Relaxed point defects in ZnHfSc4As6O24 (Cm)

Each is one defect in a periodic cell, named by the atoms that it adds and removes. Nearby atoms may have rearranged, and its site needn't be the most stable one. Unless it was free, the lattice is the bulk crystal's, which may come from another functional.

One O vacancy (As24Hf4O95Sc16Zn4), relaxed in r2SCAN:
143
Lattice="-8.3393 -5.5536 0.2028 -8.3393 5.5536 0.2028 0.5195 0 -20.6665" pbc="T T T"
O -5.999 0 -20.006
O -10.126 -2.773 -19.934
O -10.126 2.773 -19.934
As -13.831 0 -18.601
As -5.267 0 -18.537
As -9.44 -2.774 -18.445
O -4.265 -1.347 -18.385
O -4.265 1.347 -18.385
As -9.44 2.774 -18.445
O -8.427 -4.11 -18.264
O -8.418 -1.44 -18.265
O -12.725 -1.317 -18.291
O -12.725 1.317 -18.291
O -8.418 1.44 -18.265
O -8.427 4.11 -18.264
O -6.246 0 -17.165
Hf -4.129 -2.873 -17.104
O -10.46 -2.743 -17.106
O -14.618 0 -17.056
Hf 0.113 0 -17.091
O -10.46 2.743 -17.106
Hf -4.129 2.873 -17.104
Hf -8.238 0 -16.905
O -1.911 0 -16.666
O -6.095 -2.781 -16.534
O -6.095 2.781 -16.534
O -10.243 0 -16.445
O -3.82 -1.416 -15.285
As -2.848 0 -15.29
O -3.82 1.416 -15.285
O -7.984 -4.178 -15.14
As -6.992 -2.775 -15.132
O -12.156 -1.402 -15.079
O -7.982 -1.371 -15.142
As -11.166 0 -15.057
O -12.156 1.402 -15.079
O -7.982 1.371 -15.142
As -6.992 2.775 -15.132
O -7.984 4.178 -15.14
O -1.897 0 -13.924
O -6.046 -2.775 -13.776
O -6.046 2.775 -13.776
O -10.229 0 -13.692
Sc -4.006 -2.753 -13.568
Sc 0.12 0 -13.621
Sc -4.006 2.753 -13.568
Sc -8.196 0 -13.417
O -6.171 0 -13.243
O -10.325 -2.775 -13.143
O -10.325 2.775 -13.143
O -14.524 0 -13.05
O -4.212 -1.394 -11.91
As -5.217 0 -11.876
O -4.212 1.394 -11.91
O -8.389 -4.171 -11.791
As -9.392 -2.775 -11.764
O -8.385 -1.382 -11.791
O -8.385 1.382 -11.791
As -9.392 2.775 -11.764
O -8.389 4.171 -11.791
O -12.557 -1.397 -11.72
As -13.56 0 -11.691
O -12.557 1.397 -11.72
O -6.097 0 -10.47
O -10.277 -2.773 -10.364
O -10.277 2.773 -10.364
O -14.435 0 -10.28
Sc 0.246 0 -10.287
Sc -3.944 -2.784 -10.205
Sc -3.944 2.784 -10.205
Sc -8.099 0 -10.08
O -1.767 0 -10.008
O -5.95 -2.776 -9.904
O -5.95 2.776 -9.904
O -10.11 0 -9.802
O -3.651 -1.397 -8.574
As -2.648 0 -8.594
O -3.651 1.397 -8.574
O -7.819 -4.172 -8.459
As -6.817 -2.776 -8.482
O -7.823 -1.382 -8.459
O -7.823 1.382 -8.459
As -6.817 2.776 -8.482
O -7.819 4.172 -8.459
O -11.993 -1.395 -8.368
As -10.989 0 -8.387
O -11.993 1.395 -8.368
O -1.695 0 -7.235
O -5.862 -2.776 -7.127
O -5.862 2.776 -7.127
O -10.039 0 -7.029
Sc -8.017 0 -6.738
Sc -12.178 -2.777 -6.648
O -5.995 0 -6.551
Sc -12.178 2.777 -6.648
Sc -16.352 0 -6.541
O -10.156 -2.778 -6.447
O -10.156 2.778 -6.447
O -14.331 0 -6.343
O -4.042 -1.395 -5.215
As -5.045 0 -5.183
O -4.042 1.395 -5.215
O -8.209 -4.173 -5.103
As -9.212 -2.776 -5.075
O -8.211 -1.38 -5.105
O -8.211 1.38 -5.105
As -9.212 2.776 -5.075
O -8.209 4.173 -5.103
O -12.38 -1.4 -5.008
As -13.377 0 -4.975
O -12.38 1.4 -5.008
O -5.921 0 -3.777
O -10.089 -2.783 -3.669
O -10.089 2.783 -3.669
O -14.258 0 -3.572
Sc -7.922 0 -3.389
Sc -12.093 -2.79 -3.293
Sc -12.093 2.79 -3.293
Sc -16.261 0 -3.205
O -1.544 0 -3.201
O -5.741 -2.769 -3.108
O -5.741 2.769 -3.108
O -9.902 0 -3.022
O -3.486 -1.375 -1.884
O -3.486 1.375 -1.884
O -7.685 -1.406 -1.786
As -2.466 0 -1.808
O -7.685 1.406 -1.786
O -7.639 -4.189 -1.747
As -6.666 -2.774 -1.723
O -11.867 -1.378 -1.72
As -10.855 0 -1.653
O -11.867 1.378 -1.72
As -6.666 2.774 -1.723
O -7.639 4.189 -1.747
O -1.557 0 -0.399
O -5.794 -2.84 -0.294
Zn -8.114 0 -0.293
O -5.794 2.84 -0.294
Zn -12.244 -2.777 -0.212
O -9.994 0 -0.22
Zn -12.244 2.777 -0.212
Zn -16.32 0 -0.098
